Relaxed structures: amorphous Co71B23Mo6

A learned potential made each cell by melting and quenching, and DFT then relaxed it at 0 K.

A cell of the glass, with its volume free (23 B, 71 Co and 6 Mo atoms), relaxed in r2SCAN:
100
Lattice="9.9482 0 0 0 9.9482 0 0 0 9.9482" pbc="T T T"
Co 5.128 5.983 0.03
B 8.341 4.671 0.057
Co 2.992 0.467 0.201
Co 3.598 7.87 0.253
Mo 7.899 0.356 0.568
Co 8.263 2.833 0.739
Co 0.471 4.203 0.743
Co 1.105 7.284 0.661
B 0.036 1.86 0.936
Co 6.157 8.266 1.036
Co 0.462 9.729 1.146
Co 8.712 7.954 1.154
B 4.444 9.409 1.236
B 3.606 2.157 1.34
Co 5.907 2.425 1.432
Co 4.566 4.253 1.485
Co 6.928 4.761 1.647
Co 9.105 5.746 1.697
B 5.999 0.231 1.802
Co 2.383 3.774 1.873
B 7.248 6.794 2.076
B 3.479 0.601 2.198
Co 2.57 6.397 2.206
Co 2.402 8.788 2.206
Co 1.633 1.533 2.272
Co 4.919 6.589 2.266
B 0.45 7.909 2.451
Co 8.973 1.311 2.658
B 7.648 3.006 2.669
Co 9.918 3.352 2.847
Co 7.66 9.219 2.898
Co 4.148 2.132 3.333
Co 4.822 9.398 3.258
Co 6.571 1.307 3.435
Co 0.848 5.405 3.417
Co 3.752 4.868 3.51
B 6.558 5.715 3.458
Co 8.82 7.204 3.57
Co 6.017 3.764 3.703
Co 6.313 7.636 3.801
Co 8.34 4.784 3.87
Co 0.076 9.421 3.896
Co 2.505 0.259 4.131
Co 2.147 3.205 4.18
Co 3.777 7.51 4.26
Co 1.423 7.561 4.295
B 8.311 0.56 4.458
Co 0.502 1.715 4.624
Co 8.16 2.611 4.787
B 5.733 2.25 5.013
Co 5.154 5.694 5.179
Co 2.425 5.465 5.317
Co 4.59 0.521 5.354
Co 4.17 3.44 5.421
Co 0.245 4.01 5.396
Co 7.37 6.262 5.435
Co 8.125 8.632 5.363
Co 9.732 6.281 5.595
B 1.179 0.316 5.889
Co 6.864 0.869 5.875
Mo 5.713 8.335 6.036
Co 2.691 8.877 5.992
Co 2.756 1.553 6.204
B 2.306 3.672 6.313
Co 6.517 3.824 6.262
B 1.642 7.018 6.343
Co 9.206 0.816 6.421
Co 0.283 8.573 6.496
B 8.974 2.964 6.637
Co 3.776 6.936 6.693
Co 0.9 2.43 7.215
Co 8.428 4.927 7.197
Co 4.931 2.114 7.304
B 5.755 0.186 7.381
Co 4.017 4.64 7.481
Co 1.328 5.062 7.492
Co 6.026 5.964 7.511
B 0.207 6.833 7.497
Co 8.114 7.263 7.516
Co 7.652 9.527 7.825
Co 3.864 9.496 7.918
Co 1.537 0.168 7.998
Mo 7.492 2.032 8.038
B 2.578 3.356 8.113
B 3.095 1.514 8.328
Co 1.998 7.475 8.285
B 3.958 6.656 8.57
Co 5.676 8.016 8.571
Co 9.505 3.579 8.67
Co 9.722 8.61 8.929
Co 9.608 1.136 8.965
Mo 6.274 3.895 9.107
Co 9.716 6.037 9.222
B 7.586 8.337 9.407
Mo 5.522 0.723 9.544
Co 4.022 2.891 9.514
Co 1.623 2.42 9.678
Mo 2.581 5.262 9.678
Co 7.361 6.377 9.699
B 1.792 8.905 9.693

A cell of the glass, with its volume free (23 B, 71 Co and 6 Mo atoms), relaxed in r2SCAN:
100
Lattice="9.9551 0 0 0 9.9551 0 0 0 9.9551" pbc="T T T"
Co 9.037 5.088 0.058
Co 2.966 6.26 0.086
Co 1.49 8.221 0.081
Co 0.069 2.986 0.168
Co 5.072 4.98 0.282
B 5.174 9.586 0.294
Co 8.065 1.488 0.376
Co 2.9 3.485 0.464
Co 3.75 1.345 0.812
B 7.056 4.63 0.904
Co 3.673 8.508 1.056
Co 1.139 5.13 1.18
B 6.468 0.55 1.28
Co 7.33 6.658 1.254
B 4.481 6.575 1.415
B 0.518 9.047 1.587
Mo 5.727 2.948 1.762
Co 8.406 3.333 1.816
Co 9.745 7.051 1.752
Co 8.398 9.281 1.784
Co 9.946 1.155 1.915
Co 6.085 8.452 2.064
Co 2.257 0.04 2.185
Co 3.358 4.922 2.255
Co 1.222 3.148 2.395
Co 1.983 7.313 2.425
Co 4.862 0.309 2.525
Co 5.725 5.364 2.554
Co 7.358 1.377 2.855
Co 3.501 2.292 2.891
Co 8.256 5.317 2.923
B 8.223 7.648 2.879
Co 4.202 7.291 3.256
Co 0.631 5.267 3.49
B 9.048 0.619 3.649
Co 0.162 8.87 3.58
Co 6.634 6.991 3.829
Co 9.171 2.653 3.941
B 2.638 3.729 3.852
B 3.597 0.614 4.115
Co 7.598 9.198 4.139
Mo 1.396 1.274 4.224
Co 6.94 3.759 4.204
Co 4.607 4.07 4.21
Co 2.468 8.79 4.329
Co 2.76 5.714 4.396
B 1.17 7.131 4.458
Mo 5.587 1.637 4.576
Co 9.009 6.939 4.635
Co 5.126 8.866 4.664
Co 1.205 3.597 5.106
B 7.426 5.843 5.224
Co 8.924 4.515 5.35
Co 5.098 6.049 5.298
Co 3.371 2.434 5.517
Co 9.296 0.493 5.663
B 8.551 8.536 5.794
B 9.534 2.528 5.942
B 1.334 9.872 5.924
Co 3.063 7.321 6.009
Co 6.851 0.156 6.119
B 5.29 3.444 6.067
Co 1.002 5.719 6.096
Co 0.537 8.152 6.134
Co 6.798 7.598 6.233
Mo 3.524 0.077 6.347
Co 7.545 2.484 6.44
B 4.796 8.139 6.516
Co 3.337 4.666 6.572
Co 1.258 1.757 6.737
Co 6.847 4.775 6.718
B 1.636 3.688 7.016
Co 5.282 1.632 7.157
Mo 8.831 6.421 7.297
Co 9.457 3.838 7.601
Co 8.424 9.061 7.693
Mo 4.921 6.297 7.823
Co 1.805 6.907 7.91
Co 5.706 9.255 7.973
Co 1.426 9.581 7.951
B 7.227 0.952 8.143
Co 9.251 1.465 8.105
Co 3.126 2.628 8.13
Co 5.284 3.773 8.146
B 0.216 8.04 8.31
B 7.02 7.595 8.371
B 1.101 2.717 8.482
Co 3.517 8.225 8.498
Co 1.515 4.722 8.711
Co 3.693 0.479 8.757
B 3.562 4.689 8.771
Co 7.508 3.204 8.907
Co 7.026 5.622 8.981
Co 5.756 1.476 9.486
B 0.586 6.449 9.507
Co 8.765 7.486 9.601
Co 9.616 9.744 9.726
Co 1.598 1.171 9.802
Co 5.472 7.496 9.838
Co 7.138 9.27 9.769

A cell of the glass, with its volume free (23 B, 71 Co and 6 Mo atoms), relaxed in r2SCAN:
100
Lattice="9.9487 0 0 0 9.9487 0 0 0 9.9487" pbc="T T T"
Co 5.633 2.522 0.032
Co 0.995 5.93 0.021
Co 7.478 1.029 0.126
B 3.977 3.522 0.236
B 3.234 9.884 0.236
Co 1.467 0.922 0.343
Co 0.959 3.397 0.383
Co 8.269 6.713 0.416
Co 7.368 4.273 0.687
Co 4.279 8.16 0.75
Co 6.709 8.761 0.838
Co 5.921 6.478 0.917
Co 9.408 9.745 1.06
Co 2.782 4.778 1.232
B 2.336 6.99 1.203
Co 4.826 0.527 1.435
Co 9.112 2.28 1.371
B 6.916 2.393 1.525
Co 3.052 2.352 1.635
Co 0.374 7.473 1.696
Co 5.201 4.378 1.835
Co 9.455 4.954 1.821
Co 2.417 9.079 2.089
B 1.396 5.863 2.409
Co 7.21 0.56 2.526
Co 1.012 1.297 2.544
Co 7.23 5.74 2.64
Co 8.287 8.222 2.562
B 4.313 8.959 2.718
Co 1.168 3.637 2.777
Mo 3.677 6.531 2.78
Co 5.45 2.241 2.899
B 0.271 9.023 2.946
Co 5.925 7.879 3.014
Co 7.828 3.28 3.086
Co 3.493 0.873 3.462
Co 3.628 3.916 3.515
Co 9.447 6.355 3.652
Co 9.061 0.695 3.867
B 5.981 3.938 3.853
B 9.398 4.441 3.891
Co 1.533 7.48 3.856
B 7.395 9.057 4.137
Co 5.569 0.077 4.315
B 7.733 7.154 4.268
Co 1.563 9.814 4.267
Co 5.276 5.779 4.449
Co 2.108 2.395 4.543
Co 1.641 5.157 4.479
Co 3.812 8.291 4.553
Co 7.562 5.093 4.887
Co 9.363 8.435 4.862
Co 9.362 2.883 5.039
Mo 7.003 2.048 5.07
B 2.922 6.527 5.146
Co 4.572 2.297 5.188
Co 6.14 7.789 5.397
B 5.79 3.991 5.64
Co 3.712 4.585 5.85
Co 3.379 0.293 5.877
Co 0.772 1.026 6.023
Mo 9.625 5.676 6.046
Co 7.574 9.7 6.001
Co 1.348 3.737 6.321
Mo 1.586 8.341 6.278
Co 7.88 7.235 6.678
Co 7.568 3.608 6.816
B 9.336 8.921 6.803
Co 2.964 2.369 6.918
Co 6.001 5.581 6.9
Mo 4.138 7.328 6.863
Co 5.458 9.491 6.851
B 9.509 3.164 7.04
Co 2.08 5.877 7.084
Co 8.816 1.257 7.273
B 2.103 0.631 7.513
B 4.553 1.179 7.532
Co 5.042 3.283 7.495
B 4.1 5.28 7.74
Co 6.612 1.5 7.833
Co 0.047 7.218 8.092
Co 0.306 4.641 8.201
B 2.165 7.52 8.206
Co 0.986 2.192 8.286
Co 3.284 9.249 8.265
Co 0.51 9.666 8.336
Co 7.884 5.506 8.397
Co 6.035 7.384 8.639
Mo 7.956 9.008 8.583
B 6.741 3.604 8.656
Co 2.72 4.096 8.703
Co 8.637 3.009 8.941
Co 3.474 1.721 9.186
Co 5.374 9.945 9.181
Co 5.293 4.891 9.312
B 9.397 1.164 9.37
Co 3.405 6.439 9.36
B 9.636 8.115 9.838
B 9.191 4.721 9.861
Co 1.71 8.374 9.883

A cell of the glass, with its volume free (23 B, 71 Co and 6 Mo atoms), relaxed in r2SCAN:
100
Lattice="9.9647 0 0 0 9.9647 0 0 0 9.9647" pbc="T T T"
Co 8.295 5.11 0.011
Co 3.34 6.303 0.246
Co 0.983 5.099 0.324
Co 2.334 2.901 0.372
B 6.793 1.62 0.487
B 6.319 5.24 0.516
Co 7.358 7.598 0.548
Co 5.3 9.477 0.71
B 1.624 9.515 0.753
Co 1.51 7.46 0.945
B 8.686 1.825 1.027
Co 9.668 8.859 1.099
Co 3.2 0.7 1.336
Co 7.52 3.402 1.319
Co 7.633 0.015 1.394
B 3.345 8.434 1.367
Co 5.299 6.822 1.559
Co 0.642 1.236 1.701
B 3.974 2.72 1.689
Co 9.464 6.359 1.66
Co 2.94 4.598 1.902
Co 5.347 4.23 1.987
Co 5.721 1.598 2.219
Co 7.354 5.613 2.341
B 6.33 8.546 2.264
B 2.3 2.623 2.436
Mo 0.264 3.74 2.426
B 1.337 5.908 2.386
Co 3.096 6.912 2.808
Co 8.109 1.749 2.957
Mo 8.38 7.974 3.017
B 6.686 3.312 3.084
B 4.556 5.584 3.135
Mo 1.78 9.148 3.1
Co 4.476 9.111 3.058
Co 3.7 1.4 3.469
Co 5.856 7.174 3.844
Co 3.957 3.611 3.927
Co 6.833 9.809 3.922
Co 9.531 0.078 4.042
B 9.626 2.245 4.118
Co 1.888 4.855 4.066
Co 8.278 3.901 4.174
Co 9.633 6.017 4.214
B 7.568 6.133 4.245
Co 1.615 2.041 4.283
Co 6.041 4.816 4.357
B 3.509 7.961 4.492
B 5.07 0.449 4.637
Co 6.111 2.277 4.664
Co 1.662 7.232 4.812
B 9.806 8.152 4.779
Co 3.836 5.966 5.07
Co 3.19 9.845 5.267
Co 8.167 1.529 5.392
Co 7.71 7.875 5.42
Co 0.214 3.668 5.625
Co 5.18 8.502 5.603
B 0.209 1.268 5.68
Co 4.202 1.906 5.894
Co 1.024 9.332 5.921
Co 2.787 3.753 5.957
Co 8.005 5.562 6.096
Co 5.141 4.061 6.323
Co 6.216 0.374 6.407
Co 1.479 5.563 6.383
Co 7.609 3.394 6.541
Co 5.731 6.407 6.496
Co 1.948 1.684 6.682
Co 9.881 7.202 6.73
Mo 3.121 7.759 6.889
Mo 8.651 9.538 6.978
B 7.643 1.496 7.457
Co 9.563 2.264 7.47
B 2.254 9.723 7.509
B 0.594 0.525 7.577
Co 3.701 5.314 7.682
Co 5.746 2.34 7.77
Co 4.067 0.534 7.854
Co 9.289 4.861 7.902
Mo 7.568 7.31 7.941
Co 1.387 3.817 8.048
Co 3.498 2.847 8.13
Co 6.627 4.689 8.171
Co 5.335 8.579 8.159
Co 1.695 6.47 8.514
Co 0.721 8.728 8.561
Co 6.86 0.264 8.915
Co 7.73 2.753 9.014
Co 5.473 6.389 9.045
Co 1.785 1.039 9.165
Co 3 8.817 9.297
B 8.508 8.871 9.324
Co 9.271 0.742 9.38
B 2.751 4.605 9.375
Co 9.512 6.954 9.352
Co 4.691 4.129 9.693
Co 4.795 1.745 9.874
Co 9.897 3.049 9.857
B 4.564 7.85 9.928
